Relaxed structures from a DFT study of these cases:
- Sn in place of one Ir atom in the top plane of the Ir(100) surface
- Sn in place of one Ir atom 1.8 Å below the Ir(100) surface
- Sn in place of one Ir atom 3.8 Å below the Ir(100) surface

They can include metastable forms, forms that only their symmetry keeps from distorting, and reference structures, such as a clean host or a free molecule. Many lattices were held, and may come from another functional. Learned potentials proposed many of the starting structures, and made any amorphous part.

A slab (47 Ir and 1 Sn atoms), relaxed in rev-vdW-DF2 with the first 16 atoms held:
48
Lattice="7.7231 0 0 0 7.7231 0 0 0 23.2" pbc="T T F"
Ir 1.931 0 5.5
Ir 5.792 0 5.5
Ir 0 1.931 5.5
Ir 3.862 1.931 5.5
Ir 1.931 3.862 5.5
Ir 5.792 3.862 5.5
Ir 0 5.792 5.5
Ir 3.862 5.792 5.5
Ir 0 0 7.431
Ir 3.862 0 7.431
Ir 1.931 1.931 7.431
Ir 5.792 1.931 7.431
Ir 0 3.862 7.431
Ir 3.862 3.862 7.431
Ir 1.931 5.792 7.431
Ir 5.792 5.792 7.431
Ir 5.792 3.865 9.348
Ir 3.865 5.792 9.348
Ir 7.719 5.792 9.348
Ir 5.792 7.719 9.348
Ir 3.868 1.931 9.358
Ir 7.716 1.931 9.358
Ir 1.931 3.868 9.358
Ir 1.931 7.716 9.358
Ir 0.004 0.004 11.29
Ir 3.857 0.004 11.29
Ir 1.931 1.931 11.309
Ir 5.792 1.93 11.282
Ir 0.004 3.857 11.291
Ir 3.857 3.857 11.291
Ir 1.931 5.792 11.282
Ir 5.792 5.792 11.289
Ir 1.931 0.005 13.238
Ir 5.792 0.007 13.206
Ir 0.005 1.931 13.239
Ir 3.856 1.931 13.238
Ir 1.931 3.856 13.239
Ir 5.792 3.854 13.206
Ir 0.007 5.792 13.206
Ir 3.854 5.792 13.206
Ir 5.792 1.931 15.056
Ir 3.894 3.895 15.065
Ir 7.69 3.895 15.065
Ir 1.931 5.793 15.056
Ir 5.793 5.793 15.053
Ir 3.894 7.691 15.065
Ir 7.69 7.69 15.065
Sn 1.931 1.931 15.638

A slab (47 Ir and 1 Sn atoms), relaxed in rev-vdW-DF2 with the first 16 atoms held:
48
Lattice="7.7231 0 0 0 7.7231 0 0 0 23.2" pbc="T T F"
Ir 1.931 0 5.5
Ir 5.792 0 5.5
Ir 0 1.931 5.5
Ir 3.862 1.931 5.5
Ir 1.931 3.862 5.5
Ir 5.792 3.862 5.5
Ir 0 5.792 5.5
Ir 3.862 5.792 5.5
Ir 0 0 7.431
Ir 3.862 0 7.431
Ir 1.931 1.931 7.431
Ir 5.792 1.931 7.431
Ir 0 3.862 7.431
Ir 3.862 3.862 7.431
Ir 1.931 5.792 7.431
Ir 5.792 5.792 7.431
Ir 1.931 0 9.339
Ir 5.792 3.862 9.339
Ir 5.793 0 9.356
Ir 3.862 1.93 9.353
Ir 7.722 1.93 9.352
Ir 1.931 3.862 9.364
Ir 3.862 5.793 9.353
Ir 7.722 5.793 9.352
Ir 3.867 0 11.294
Ir 7.718 0 11.294
Ir 1.931 1.903 11.275
Ir 5.792 1.926 11.294
Ir 3.889 3.862 11.275
Ir 7.695 3.862 11.275
Ir 1.931 5.82 11.275
Ir 5.792 5.797 11.294
Ir 3.894 1.899 13.246
Ir 7.691 1.899 13.246
Sn 1.93 3.862 13.244
Ir 3.894 5.825 13.246
Ir 7.69 5.825 13.246
Ir 1.93 0 13.255
Ir 5.792 0.001 13.262
Ir 5.792 3.862 13.255
Ir 0 0.001 15.096
Ir 3.861 0.001 15.097
Ir 1.93 1.911 15.122
Ir 5.792 1.931 15.097
Ir 3.882 3.862 15.123
Ir 7.702 3.862 15.123
Ir 1.93 5.813 15.123
Ir 5.792 5.794 15.097

A slab (47 Ir and 1 Sn atoms), relaxed in rev-vdW-DF2 with the first 16 atoms held:
48
Lattice="7.7231 0 0 0 7.7231 0 0 0 23.2" pbc="T T F"
Ir 1.931 0 5.5
Ir 5.792 0 5.5
Ir 0 1.931 5.5
Ir 3.862 1.931 5.5
Ir 1.931 3.862 5.5
Ir 5.792 3.862 5.5
Ir 0 5.792 5.5
Ir 3.862 5.792 5.5
Ir 0 0 7.431
Ir 3.862 0 7.431
Ir 1.931 1.931 7.431
Ir 5.792 1.931 7.431
Ir 0 3.862 7.431
Ir 3.862 3.862 7.431
Ir 1.931 5.792 7.431
Ir 5.792 5.792 7.431
Ir 3.861 1.903 9.34
Ir 1.903 3.861 9.34
Ir 5.82 3.862 9.34
Ir 3.862 5.82 9.34
Ir 1.933 0 9.361
Ir 5.789 0 9.361
Ir 0 1.933 9.361
Ir 0 5.789 9.361
Ir 0 0 11.316
Ir 3.861 0 11.315
Ir 1.892 1.892 11.314
Ir 5.831 1.892 11.314
Ir 0 3.862 11.316
Sn 3.862 3.862 11.304
Ir 1.892 5.831 11.314
Ir 5.831 5.832 11.313
Ir 1.935 0 13.277
Ir 5.788 0 13.277
Ir 0 1.935 13.278
Ir 3.861 1.919 13.306
Ir 1.919 3.861 13.306
Ir 5.804 3.861 13.306
Ir 0 5.788 13.278
Ir 3.861 5.804 13.306
Ir 3.861 0 15.12
Ir 1.921 1.921 15.122
Ir 5.801 1.921 15.122
Ir 0 3.862 15.12
Ir 3.861 3.861 15.111
Ir 1.922 5.801 15.122
Ir 5.8 5.801 15.122
Ir 0 7.722 15.101
